Relaxed structures from a DFT study of the coincidence interface of Ir(111) with O-terminated α-quartz SiO2(0001)

They can include metastable forms and reference structures, such as a clean host or a free molecule. Learned potentials proposed many of the starting structures, and made any amorphous part.

A slab (Ir48O48Si20), relaxed in r2SCAN with the first 12 atoms held:
116
Lattice="9.5154 2.3545 0 -6.7967 7.0634 0 0 0 30.5799" pbc="T T F"
Si 2.112 1.397 23.413
Si 6.87 2.575 23.413
Si -1.286 4.929 23.413
Si 3.471 6.106 23.413
O -1.462 3.465 24.052
O 3.295 4.643 24.052
O -4.861 6.997 24.052
O -0.103 8.174 24.052
O 1.908 2.492 24.579
O 6.665 3.67 24.579
O -1.491 6.024 24.579
O 3.267 7.201 24.579
Ir -0.41 1.192 7.121
Ir 2.3 1.219 7.139
Ir 0.936 3.541 7.124
Ir -1.767 3.551 7.112
Ir 6.384 3.557 7.135
Ir -3.14 5.894 7.14
Ir 5.045 5.898 7.137
Ir -1.751 8.283 7.145
Ir 0.973 8.273 7.141
Ir 3.664 8.252 7.118
Ir 3.664 3.559 7.151
Ir -0.435 5.92 7.155
Ir 2.336 5.925 7.173
Ir 0.943 0.409 9.295
Ir -0.411 2.761 9.296
Ir 2.306 2.78 9.295
Ir 5.047 2.77 9.332
Ir 7.756 2.787 9.337
Ir -4.484 5.123 9.313
Ir -1.771 5.102 9.3
Ir 0.945 5.12 9.28
Ir 3.668 5.134 9.335
Ir 6.382 5.118 9.325
Ir -3.133 7.474 9.274
Ir -0.403 7.487 9.283
Ir 2.308 7.494 9.328
Ir -1.786 1.993 11.508
Ir 0.923 1.988 11.522
Ir 3.697 1.996 11.477
Ir -3.118 4.281 11.544
Ir -0.405 4.294 11.539
Ir 2.308 4.378 11.534
Ir 4.998 4.356 11.512
Ir -4.545 6.693 11.49
Ir -1.801 6.689 11.474
Ir 0.952 6.698 11.46
Ir 3.685 6.709 11.52
Ir 6.429 1.993 11.574
Ir 2.268 9.046 11.627
Ir 2.338 1.262 13.6
Ir 3.68 3.536 13.599
Ir 0.999 3.625 13.631
Ir -3.17 5.904 13.58
Ir -0.503 5.889 13.589
Ir -1.772 8.252 13.594
Ir -5.793 6.082 13.709
Ir 1.014 7.983 13.702
Ir -1.792 3.548 13.765
O -0.844 2.117 14.8
O 2.262 8.966 15.052
O -3.108 3.231 15.16
O -4.322 5.59 15.248
O 0.429 6.615 15.217
O 4.063 3.703 15.435
O 1.276 4.106 15.488
O -1.68 8.323 15.516
Si -0.816 0.954 15.918
Si -3.569 4.427 16.168
Si 4.214 2.332 16.339
Si 1.153 5.533 16.25
O 2.774 1.654 16.601
O 7.343 2.928 16.692
O 2.521 6.253 16.67
O -2.281 5.167 16.796
O 0.296 1.279 17.026
O 5.013 6.204 17.327
O 0.236 5.263 17.526
O 4.948 2.703 17.699
Si 1.704 1.422 17.814
Si 3.521 6.138 17.956
Si 6.528 2.621 18.068
Si -1.267 5.012 18.06
O -1.418 3.531 18.647
O 3.263 4.729 18.649
O -4.798 7.103 18.581
O -0.002 8.2 18.634
O 1.77 2.63 18.87
O 3.28 7.337 18.989
O 6.803 3.712 19.188
O -1.564 6.124 19.166
Si 2.458 3.83 19.732
Si -5.586 6.264 19.743
Si -2.165 2.719 19.841
Si -0.813 7.403 19.818
O 0.013 0.093 20.343
O 4.811 1.248 20.41
O -3.402 3.574 20.403
O 1.278 4.688 20.401
O 3.5 3.386 20.866
O -4.551 5.845 20.892
O -1.113 2.373 20.995
O 0.237 7.001 20.952
Si -0.31 1.099 21.591
Si 4.425 2.277 21.602
Si -3.716 4.645 21.593
Si 1.046 5.762 21.604
O 2.449 6.32 22.146
O 1.081 1.646 22.168
O 5.787 2.887 22.203
O -2.325 5.206 22.168
O 3.59 1.534 22.749
O 8.327 2.699 22.698
O 4.944 6.286 22.744
O 0.196 5.068 22.768

A slab (Ir49O48Si20), relaxed in r2SCAN with the first 12 atoms held:
117
Lattice="9.5154 2.3545 0 -6.7967 7.0634 0 0 0 30.5799" pbc="T T F"
Si 2.112 1.397 23.413
Si 6.87 2.575 23.413
Si -1.286 4.929 23.413
Si 3.471 6.106 23.413
O -1.462 3.465 24.052
O 3.295 4.643 24.052
O -4.861 6.997 24.052
O -0.103 8.174 24.052
O 1.908 2.492 24.579
O 6.665 3.67 24.579
O -1.491 6.024 24.579
O 3.267 7.201 24.579
Ir 1.141 4.26 6.949
Ir 5.222 6.612 6.948
Ir -0.199 1.902 6.956
Ir 2.498 1.918 6.971
Ir 5.241 1.912 6.985
Ir -1.568 4.254 6.956
Ir 3.864 4.285 6.963
Ir 6.587 4.263 6.953
Ir -5.627 6.607 6.961
Ir -2.942 6.599 6.956
Ir -0.22 6.596 6.965
Ir 2.509 6.603 6.981
Ir 1.179 8.981 6.979
Ir 3.871 1.117 9.111
Ir -2.937 3.479 9.149
Ir -0.22 3.472 9.146
Ir 2.513 3.481 9.112
Ir 5.227 3.486 9.122
Ir 7.94 3.482 9.121
Ir -4.285 5.825 9.132
Ir -1.565 5.825 9.12
Ir 1.152 5.828 9.14
Ir -0.197 8.175 9.102
Ir 2.515 8.177 9.134
Ir 1.15 1.112 9.153
Ir 3.881 5.836 9.184
Ir -0.191 0.324 11.33
Ir 1.126 2.721 11.331
Ir 3.882 2.681 11.31
Ir -2.909 5.046 11.32
Ir -4.295 7.359 11.334
Ir -1.559 7.357 11.34
Ir 3.864 7.402 11.345
Ir -1.611 2.717 11.354
Ir 6.594 2.689 11.354
Ir -0.199 5.044 11.373
Ir 2.525 5.058 11.381
Ir 5.205 5.077 11.409
Ir 1.16 7.392 11.353
Ir -0.239 1.949 13.425
Ir 5.262 1.857 13.442
Ir 2.471 1.878 13.453
Ir 7.957 1.981 13.468
Ir 3.822 4.147 13.491
Ir 1.138 4.282 13.461
Ir 6.526 4.255 13.523
Ir -2.892 6.602 13.464
Ir -0.189 6.578 13.469
Ir -5.682 6.678 13.63
O -4.146 5.687 14.786
O 6.375 5.612 14.874
O 2.437 8.895 15.177
O 5.03 1.595 15.341
O -0.553 2.099 15.331
O 3.83 3.956 15.432
O 1.196 4.339 15.35
O -0.033 6.624 15.365
Si -3.636 4.47 15.834
Si -0.621 0.755 16.237
Si 4.119 2.581 16.266
Si 0.868 5.633 16.293
O 2.776 1.741 16.627
O -2.421 5.098 16.688
O 7.446 2.781 16.826
O 2.17 6.418 16.783
O 4.735 6.36 16.846
O 0.419 0.97 17.416
O 0.062 5.057 17.541
O 4.952 2.872 17.598
Si 3.423 6.28 17.802
Si 1.878 1.425 17.957
Si -1.471 4.876 18.003
Si 6.458 2.525 18.091
O -1.688 3.376 18.529
O -0.25 8.045 18.535
O 3.314 4.891 18.597
O -4.466 7.207 18.816
O 3.427 7.501 18.832
O 1.871 2.73 18.875
O -1.716 5.959 19.168
O 6.767 3.501 19.314
Si 2.571 3.943 19.697
Si -2.243 2.585 19.84
Si -5.455 6.306 19.764
Si -0.961 7.262 19.79
O 0.104 0.093 20.348
O 1.371 4.722 20.413
O -2.067 8.224 20.427
O 6.068 5.8 20.456
O 3.639 3.452 20.788
O -1.083 2.355 20.919
O 0.169 6.936 20.879
O -4.561 5.746 20.957
Si -0.292 1.097 21.573
Si 4.436 2.274 21.571
Si -3.708 4.553 21.622
Si 1.047 5.78 21.598
O 1.072 1.67 22.184
O 5.806 2.848 22.182
O -2.317 5.151 22.155
O 2.434 6.372 22.161
O 3.572 1.589 22.732
O 8.322 2.712 22.675
O 0.197 5.079 22.761
O 4.965 6.224 22.796

A slab (Ir52O48Si20), relaxed in r2SCAN with the first 12 atoms held:
120
Lattice="9.5154 2.3545 0 -6.7967 7.0634 0 0 0 30.5799" pbc="T T F"
Si 2.112 1.397 23.413
Si 6.87 2.575 23.413
Si -1.286 4.929 23.413
Si 3.471 6.106 23.413
O -1.462 3.465 24.052
O 3.295 4.643 24.052
O -4.861 6.997 24.052
O -0.103 8.174 24.052
O 1.908 2.492 24.579
O 6.665 3.67 24.579
O -1.491 6.024 24.579
O 3.267 7.201 24.579
Ir 5.562 5.116 6.745
Ir 0.131 0.416 6.76
Ir -1.222 2.774 6.767
Ir 1.488 2.763 6.753
Ir 4.211 2.771 6.761
Ir 6.926 2.763 6.754
Ir -2.57 5.124 6.754
Ir 0.125 5.122 6.754
Ir 2.85 5.124 6.758
Ir -3.96 7.487 6.763
Ir -1.22 7.473 6.753
Ir 1.493 7.476 6.768
Ir 4.2 7.459 6.757
Ir 2.854 1.982 8.927
Ir 5.566 1.975 8.926
Ir -3.945 4.339 8.907
Ir -1.234 4.334 8.943
Ir 1.485 4.338 8.909
Ir 4.221 4.34 8.947
Ir 6.923 4.343 8.915
Ir -5.305 6.687 8.935
Ir -2.592 6.689 8.907
Ir 2.852 6.688 8.939
Ir 1.484 9.045 8.919
Ir 0.127 1.972 8.953
Ir 0.12 6.693 8.964
Ir 1.472 1.187 11.139
Ir 4.218 1.198 11.137
Ir 0.108 3.542 11.125
Ir 2.848 3.552 11.096
Ir -3.956 5.881 11.116
Ir 1.5 5.914 11.108
Ir -2.59 3.524 11.163
Ir 8.282 3.535 11.155
Ir 5.565 3.556 11.154
Ir -1.218 5.896 11.164
Ir 4.206 5.889 11.202
Ir 0.124 8.246 11.168
Ir 2.842 8.233 11.183
Ir 1.5 2.735 13.247
Ir 0.141 0.387 13.293
Ir 4.184 2.794 13.288
Ir 6.91 2.769 13.284
Ir -2.544 5.134 13.276
Ir 0.128 5.11 13.299
Ir 2.81 5.137 13.3
Ir -3.941 7.461 13.257
Ir 4.262 7.471 13.349
Ir -1.194 2.739 13.403
Ir 5.597 5.127 13.369
Ir -1.279 7.511 13.381
Ir 1.431 7.473 13.358
O 1.467 4.752 14.895
O 0.209 0.264 15.186
O 3.777 2.812 15.188
O -4.802 5.313 15.262
O 5.726 5.283 15.295
O 1.177 7.325 15.299
O -1.639 7.606 15.325
O -0.996 2.6 15.372
Si 1.267 5.91 16.105
Si -0.255 1.425 16.236
Si 4.616 1.83 16.189
Si -3.868 4.314 16.174
O -2.462 5.045 16.517
O 5.836 2.692 16.78
O 1.095 1.964 16.927
O 0.044 5.379 16.977
O 2.594 5.992 16.954
O 8.355 3.027 17.324
O 3.621 1.353 17.354
O 5.047 6.292 17.608
Si -1.362 5.087 17.735
Si 2.152 1.409 18.037
Si 6.916 2.717 17.99
Si 3.584 6.014 18.222
O -1.401 3.671 18.519
O -5.013 6.984 18.524
O 0.055 8.339 18.699
O -1.558 6.268 18.815
O 3.52 4.56 18.872
O 6.631 3.897 19.037
O 3.2 7.189 19.245
O 2.075 2.422 19.272
Si -2.166 2.832 19.709
Si -0.858 7.44 19.71
Si -5.674 6.218 19.803
Si 2.604 3.781 19.956
O -0.055 0.059 20.408
O 4.745 1.244 20.361
O -3.349 3.698 20.36
O 1.362 4.695 20.398
O -1.099 2.39 20.833
O -4.553 5.925 20.919
O 0.121 6.902 20.861
O 3.548 3.456 21.199
Si -0.324 1.165 21.572
Si -3.721 4.7 21.585
Si 1.023 5.767 21.58
Si 4.445 2.195 21.654
O 1.08 1.687 22.165
O 5.839 2.782 22.171
O -2.342 5.246 22.198
O 2.386 6.365 22.189
O 8.327 2.825 22.732
O 0.182 5.045 22.738
O 4.918 6.286 22.688
O 3.614 1.417 22.782

A slab (Ir53O48Si20), relaxed in r2SCAN with the first 12 atoms held:
121
Lattice="9.5154 2.3545 0 -6.7967 7.0634 0 0 0 30.5799" pbc="T T F"
Si 2.112 1.397 23.413
Si 6.87 2.575 23.413
Si -1.286 4.929 23.413
Si 3.471 6.106 23.413
O -1.462 3.465 24.052
O 3.295 4.643 24.052
O -4.861 6.997 24.052
O -0.103 8.174 24.052
O 1.908 2.492 24.579
O 6.665 3.67 24.579
O -1.491 6.024 24.579
O 3.267 7.201 24.579
Ir 0.013 0.523 6.623
Ir -1.351 2.89 6.629
Ir 1.371 2.88 6.618
Ir 4.083 2.88 6.63
Ir 6.798 2.869 6.625
Ir -2.699 5.242 6.621
Ir -0.001 5.241 6.624
Ir 2.726 5.238 6.623
Ir 5.436 5.242 6.609
Ir -4.082 7.605 6.633
Ir -1.343 7.585 6.622
Ir 1.365 7.587 6.634
Ir 4.074 7.575 6.621
Ir -0.017 2.096 8.778
Ir 2.729 2.098 8.803
Ir 5.442 2.093 8.801
Ir 8.159 2.09 8.802
Ir 6.792 4.444 8.753
Ir -4.07 4.452 8.779
Ir -1.366 4.458 8.816
Ir 1.359 4.457 8.776
Ir 4.094 4.46 8.82
Ir -5.433 6.8 8.8
Ir -2.714 6.806 8.786
Ir -0.002 6.81 8.833
Ir 2.731 6.805 8.81
Ir 1.324 1.311 10.972
Ir 4.071 1.319 11.007
Ir -2.715 3.639 11.027
Ir -0.015 3.658 10.981
Ir 2.72 3.669 10.965
Ir 5.442 3.673 11.022
Ir 8.16 3.657 11.011
Ir -4.073 6.007 10.968
Ir -1.338 6.019 11.038
Ir 1.376 6.029 10.983
Ir -0.007 8.362 11.037
Ir 4.084 6.007 11.072
Ir 2.722 8.347 11.06
Ir 1.384 2.832 13.094
Ir 6.798 2.877 13.143
Ir -4.086 7.621 13.146
Ir 0.025 0.503 13.161
Ir 4.071 2.923 13.181
Ir -2.646 5.225 13.16
Ir 0.032 5.218 13.165
Ir 5.488 5.238 13.232
Ir 2.703 5.253 13.177
Ir 1.324 7.588 13.237
Ir 4.123 7.567 13.243
Ir -1.319 2.864 13.253
Ir -1.37 7.636 13.286
O 1.37 4.855 14.793
O 0.191 0.429 15.077
O 3.731 3.065 15.124
O -1.087 2.75 15.24
O 5.634 5.257 15.212
Ir -3.204 6.593 15.195
O 1.058 7.413 15.191
O -4.808 5.363 15.33
O -1.645 7.854 15.406
Si 1.135 6.003 15.993
Si -0.503 1.489 16.094
Si 4.367 2.059 16.193
Si 5.507 6.515 16.19
O -2.67 5.048 16.681
O -0.122 5.437 16.827
O 7.901 3.028 16.921
O 2.406 6.127 16.933
O 3.203 1.229 16.997
O 0.674 1.954 17.101
O 5.331 2.81 17.194
O 4.884 6.114 17.59
Si -1.393 5.09 17.766
Si 1.873 1.326 17.983
Si 6.739 2.735 17.993
Si 3.394 5.961 18.192
O -5.166 6.87 18.448
O -1.398 3.669 18.516
O 0.052 8.326 18.638
O 3.257 4.47 18.722
O -1.572 6.281 18.82
O 6.729 3.868 19.111
O 2.063 2.271 19.256
O 3.133 7.092 19.298
Si -2.124 2.836 19.748
Si -0.82 7.438 19.701
Si -5.741 6.144 19.804
Si 2.52 3.675 19.92
O 4.796 1.236 20.365
O 9.434 2.391 20.406
O -3.325 3.696 20.362
O 1.295 4.571 20.435
O 0.186 6.864 20.8
O -1.041 2.416 20.855
O -4.564 5.899 20.869
O 3.576 3.437 21.087
Si -0.314 1.151 21.58
Si 4.459 2.203 21.64
Si -3.718 4.702 21.584
Si 1.035 5.718 21.574
O 1.097 1.666 22.147
O 5.84 2.805 22.169
O -2.34 5.257 22.189
O 2.405 6.319 22.157
O 8.328 2.819 22.729
O 0.182 5.058 22.75
O 4.919 6.296 22.684
O 3.609 1.443 22.761

A slab (Ir51O48Si20), relaxed in r2SCAN with the first 12 atoms held:
119
Lattice="9.5154 2.3545 0 -6.7967 7.0634 0 0 0 30.5799" pbc="T T F"
Si 2.112 1.397 23.413
Si 6.87 2.575 23.413
Si -1.286 4.929 23.413
Si 3.471 6.106 23.413
O -1.462 3.465 24.052
O 3.295 4.643 24.052
O -4.861 6.997 24.052
O -0.103 8.174 24.052
O 1.908 2.492 24.579
O 6.665 3.67 24.579
O -1.491 6.024 24.579
O 3.267 7.201 24.579
Ir 1.938 0.667 6.905
Ir -2.132 3.024 6.897
Ir 0.582 3.025 6.9
Ir 3.283 3.007 6.919
Ir 6.032 3.034 6.9
Ir 8.737 3.021 6.903
Ir -3.487 5.378 6.907
Ir -0.789 5.363 6.903
Ir 1.937 5.4 6.929
Ir 4.678 5.386 6.919
Ir -2.152 7.717 6.895
Ir 3.3 7.729 6.91
Ir 0.592 7.758 6.917
Ir 4.67 2.242 9.046
Ir -0.777 2.234 9.105
Ir 1.943 2.242 9.064
Ir 7.385 2.243 9.102
Ir -2.129 4.583 9.097
Ir 0.58 4.593 9.072
Ir 3.312 4.595 9.071
Ir 6.024 4.59 9.072
Ir -3.489 6.95 9.093
Ir 1.937 6.945 9.098
Ir 4.654 6.949 9.082
Ir -6.231 6.953 9.08
Ir -0.771 6.959 9.054
Ir -4.882 6.172 11.229
Ir 0.565 1.437 11.272
Ir 3.28 1.442 11.309
Ir -3.479 3.798 11.275
Ir -0.804 3.768 11.301
Ir 1.922 3.797 11.308
Ir 4.633 3.788 11.266
Ir 7.39 3.781 11.3
Ir -2.147 6.157 11.278
Ir 0.584 6.15 11.295
Ir 3.301 6.164 11.349
Ir -0.772 8.502 11.306
Ir 1.935 8.503 11.361
Ir 1.869 0.7 13.41
Ir 0.575 3.029 13.432
Ir 6.014 2.989 13.392
Ir 4.708 5.333 13.422
Ir -3.504 5.397 13.407
Ir -0.833 5.371 13.429
Ir 1.943 5.354 13.435
Ir 3.289 3.003 13.451
Ir -2.163 7.721 13.459
Ir 0.527 7.694 13.484
Ir 3.249 7.769 13.532
Ir -2.175 3.046 13.608
O -6.352 7.105 14.765
O -0.652 2.402 14.969
O -4.525 5.355 15.14
O 5.948 5.295 15.203
O 3.37 3 15.389
O 1.925 5.266 15.352
O 0.559 7.534 15.435
O -2.262 7.687 15.401
Si -0.164 1.104 15.889
Si -4.017 4.207 16.198
Si 4.279 1.981 16.275
Si 0.92 6.17 16.254
O 5.649 2.743 16.65
O -0.38 5.27 16.601
O 1.043 1.627 16.8
O 8.204 2.835 16.798
O -2.852 4.817 17.079
O 4.265 6.083 17.056
O 3.523 1.525 17.61
O 1.719 6.508 17.598
Si 6.862 2.754 17.73
Si -1.435 5.054 17.825
Si 1.996 1.317 18.089
Si 3.135 6.001 18.201
O -5.046 6.857 18.542
O 3.073 4.456 18.617
O 0.005 8.502 18.64
O -1.149 3.737 18.701
O 6.781 4.053 18.667
O -1.438 6.342 18.769
O 1.708 2.339 19.294
O 3.434 6.98 19.422
Si -2.082 2.803 19.669
Si -0.782 7.518 19.676
Si 2.399 3.687 19.885
Si -5.604 6.097 19.875
O -3.31 3.623 20.314
O 4.791 1.208 20.39
O 1.272 4.644 20.489
O 2.702 9.319 20.463
O -1.153 2.194 20.815
O 0.249 6.982 20.782
O 3.551 3.407 20.959
O -4.436 5.91 20.953
Si -0.31 1.045 21.584
Si 4.447 2.227 21.61
Si -3.678 4.612 21.568
Si 1.031 5.812 21.591
O 1.064 1.648 22.163
O 5.825 2.831 22.17
O -2.295 5.16 22.157
O 2.412 6.379 22.177
O 4.926 6.236 22.667
O 3.596 1.495 22.752
O 8.342 2.74 22.758
O 0.185 5.158 22.78

A slab (Ir51O48Si20), relaxed in r2SCAN with the first 12 atoms held:
119
Lattice="9.5154 2.3545 0 -6.7967 7.0634 0 0 0 30.5799" pbc="T T F"
Si 2.112 1.397 23.413
Si 6.87 2.575 23.413
Si -1.286 4.929 23.413
Si 3.471 6.106 23.413
O -1.462 3.465 24.052
O 3.295 4.643 24.052
O -4.861 6.997 24.052
O -0.103 8.174 24.052
O 1.908 2.492 24.579
O 6.665 3.67 24.579
O -1.491 6.024 24.579
O 3.267 7.201 24.579
Ir 1.366 0.403 6.789
Ir 2.712 2.749 6.78
Ir 0.014 2.762 6.803
Ir 5.46 2.764 6.78
Ir 8.149 2.76 6.786
Ir -4.067 5.117 6.784
Ir -1.37 5.103 6.802
Ir 1.369 5.119 6.782
Ir 4.073 5.125 6.799
Ir 6.801 5.104 6.778
Ir -2.72 7.481 6.787
Ir 0.029 7.469 6.815
Ir 2.725 7.466 6.779
Ir 4.089 1.978 8.925
Ir -2.715 4.319 8.948
Ir -1.356 6.694 8.941
Ir 2.721 9.041 8.943
Ir -1.361 1.977 8.978
Ir 1.368 1.973 8.972
Ir 6.796 1.98 8.99
Ir 0.006 4.331 8.954
Ir 2.724 4.328 8.964
Ir 5.438 4.326 8.958
Ir -4.062 6.687 8.98
Ir 1.363 6.675 8.978
Ir 4.089 6.68 8.959
Ir 0.003 1.197 11.138
Ir 4.074 3.553 11.139
Ir -5.422 5.872 11.128
Ir 2.724 1.178 11.214
Ir -1.371 3.522 11.201
Ir 1.369 3.53 11.21
Ir 6.778 3.542 11.238
Ir -2.707 5.904 11.172
Ir 0.006 5.882 11.179
Ir 2.743 5.883 11.186
Ir 5.439 5.883 11.196
Ir -1.348 8.238 11.211
Ir 1.349 8.244 11.163
Ir 2.746 7.46 13.245
Ir 1.338 0.424 13.322
Ir 8.158 2.741 13.329
Ir 2.731 2.758 13.336
Ir 5.38 2.789 13.324
Ir -4.079 5.137 13.284
Ir -1.355 5.113 13.306
Ir 1.408 5.091 13.292
Ir -0.04 2.768 13.385
Ir 6.728 5.119 13.377
Ir -2.693 7.442 13.39
Ir 0.056 7.439 13.413
O -0.007 0.044 14.925
O 4.011 3.084 14.939
O 1.728 5.005 15.165
O -4.547 5.05 15.151
O -0.324 2.62 15.327
O 6.4 5.202 15.287
O -2.532 7.62 15.329
O 0.311 7.254 15.37
Si -0.099 1.218 16.125
Si 4.473 1.969 16.128
Si -3.643 4.132 16.164
Si 1.093 6.093 16.215
O 5.903 2.564 16.561
O -2.41 5.005 16.724
O 1.329 1.355 16.799
O 2.363 6.696 16.996
O 8.344 3.034 17.173
O 0.141 5.27 17.208
O 4.913 6.028 17.356
O 3.694 1.81 17.519
Si 6.905 2.685 17.842
Si -1.295 5.04 17.913
Si 2.253 1.383 18.12
Si 3.462 6.149 18.064
O 3.092 4.675 18.57
O 0.058 8.34 18.624
O -1.362 3.619 18.662
O -4.614 6.984 18.768
O 6.588 3.879 18.877
O -1.52 6.255 18.941
O 1.809 2.496 19.186
O 3.464 7.202 19.263
Si -2.232 2.736 19.721
Si -0.808 7.489 19.725
Si 2.453 3.849 19.813
Si -5.499 6.218 19.901
O 4.794 1.301 20.347
O 0.051 0.051 20.37
O -3.423 3.613 20.36
O 1.269 4.715 20.453
O -1.228 2.235 20.867
O 3.588 3.523 20.904
O 0.198 7.02 20.885
O -4.533 5.888 21.129
Si -0.331 1.086 21.573
Si 4.434 2.311 21.575
Si -3.703 4.597 21.633
Si 1.027 5.83 21.609
O 1.026 1.681 22.199
O 5.807 2.867 22.191
O -2.291 5.146 22.153
O 2.435 6.38 22.163
O 3.561 1.552 22.687
O 8.33 2.695 22.708
O 0.198 5.141 22.792
O 4.962 6.194 22.76

A slab (Ir50O48Si20), relaxed in r2SCAN with the first 12 atoms held:
118
Lattice="9.5154 2.3545 0 -6.7967 7.0634 0 0 0 30.5799" pbc="T T F"
Si 2.112 1.397 23.413
Si 6.87 2.575 23.413
Si -1.286 4.929 23.413
Si 3.471 6.106 23.413
O -1.462 3.465 24.052
O 3.295 4.643 24.052
O -4.861 6.997 24.052
O -0.103 8.174 24.052
O 1.908 2.492 24.579
O 6.665 3.67 24.579
O -1.491 6.024 24.579
O 3.267 7.201 24.579
Ir -0.679 0.81 7.001
Ir 2.058 0.789 7.005
Ir -2.022 3.149 6.971
Ir 0.683 3.14 6.975
Ir 3.383 3.123 7.008
Ir 6.135 3.145 6.976
Ir -3.369 5.503 6.989
Ir -0.684 5.486 6.989
Ir 2.041 5.513 6.995
Ir 4.782 5.501 6.986
Ir -2.034 7.84 6.973
Ir 3.384 7.836 6.995
Ir 0.691 7.871 6.99
Ir 4.78 2.359 9.126
Ir 3.415 4.719 9.145
Ir 6.127 4.716 9.132
Ir 4.774 7.076 9.136
Ir -0.673 2.354 9.183
Ir 2.036 2.367 9.172
Ir 7.487 2.358 9.192
Ir -2.021 4.707 9.193
Ir 0.68 4.718 9.155
Ir -6.125 7.073 9.15
Ir -3.389 7.07 9.165
Ir -0.67 7.071 9.159
Ir 2.044 7.07 9.155
Ir 4.743 3.908 11.324
Ir -4.783 6.286 11.32
Ir 6.126 1.531 11.41
Ir 0.651 1.587 11.401
Ir 3.388 1.558 11.386
Ir -3.356 3.94 11.372
Ir -0.692 3.92 11.401
Ir 2.013 3.913 11.352
Ir 7.49 3.923 11.376
Ir -2.033 6.267 11.409
Ir 0.671 6.267 11.379
Ir 3.423 6.287 11.379
Ir 2.006 8.632 11.416
Ir 1.979 0.793 13.478
Ir 3.413 3.137 13.512
Ir 6.12 3.107 13.47
Ir -3.468 5.524 13.481
Ir 2.12 5.478 13.46
Ir 4.775 5.503 13.508
Ir 3.302 7.845 13.538
Ir -2.068 7.854 13.507
Ir -2.097 3.113 13.599
Ir 0.725 3.187 13.559
Ir 0.609 7.743 13.559
O -0.61 2.318 14.876
O -6.133 7.078 14.896
O 1.131 4.772 15.042
O 6.098 5.367 15.225
O -3.934 5.571 15.385
O 0.499 7.283 15.45
O -2.173 7.827 15.418
O 3.464 3.173 15.467
Si -0.08 1.111 15.899
Si 1.128 5.969 16.189
Si 4.356 2.108 16.313
Si -3.464 4.31 16.285
O 5.742 2.829 16.705
O 2.634 6.316 16.651
O 1.049 1.765 16.829
O 8.291 2.781 16.779
O -2.006 4.662 16.828
O 0.375 5.378 17.465
O 5.071 6.256 17.472
O 3.569 1.614 17.61
Si 6.975 2.725 17.756
Si 3.544 6.077 17.986
Si 2.04 1.465 18.1
Si -1.072 5.041 18.099
O 3.289 4.605 18.573
O -5.006 7.024 18.587
O 0.058 8.417 18.589
O 6.971 3.987 18.741
O -1.529 6.343 18.917
O -1.052 3.748 19.028
O 3.223 7.183 19.103
O 1.794 2.549 19.252
Si -0.805 7.573 19.705
Si -2.069 2.759 19.811
Si 2.513 3.888 19.825
Si -5.663 6.153 19.795
O 4.796 1.374 20.332
O -3.37 3.537 20.353
O 1.361 4.847 20.38
O 2.662 9.361 20.444
O -4.537 5.797 20.875
O 0.195 7.084 20.863
O -1.241 2.171 21.034
O 3.584 3.563 20.975
Si -0.323 1.003 21.649
Si 4.44 2.335 21.6
Si -3.709 4.584 21.566
Si 1.026 5.887 21.583
O 1.062 1.619 22.17
O 5.839 2.876 22.177
O -2.338 5.161 22.166
O 2.408 6.429 22.194
O 3.578 1.559 22.707
O 0.165 5.139 22.709
O 4.928 6.222 22.697
O 8.375 2.638 22.819
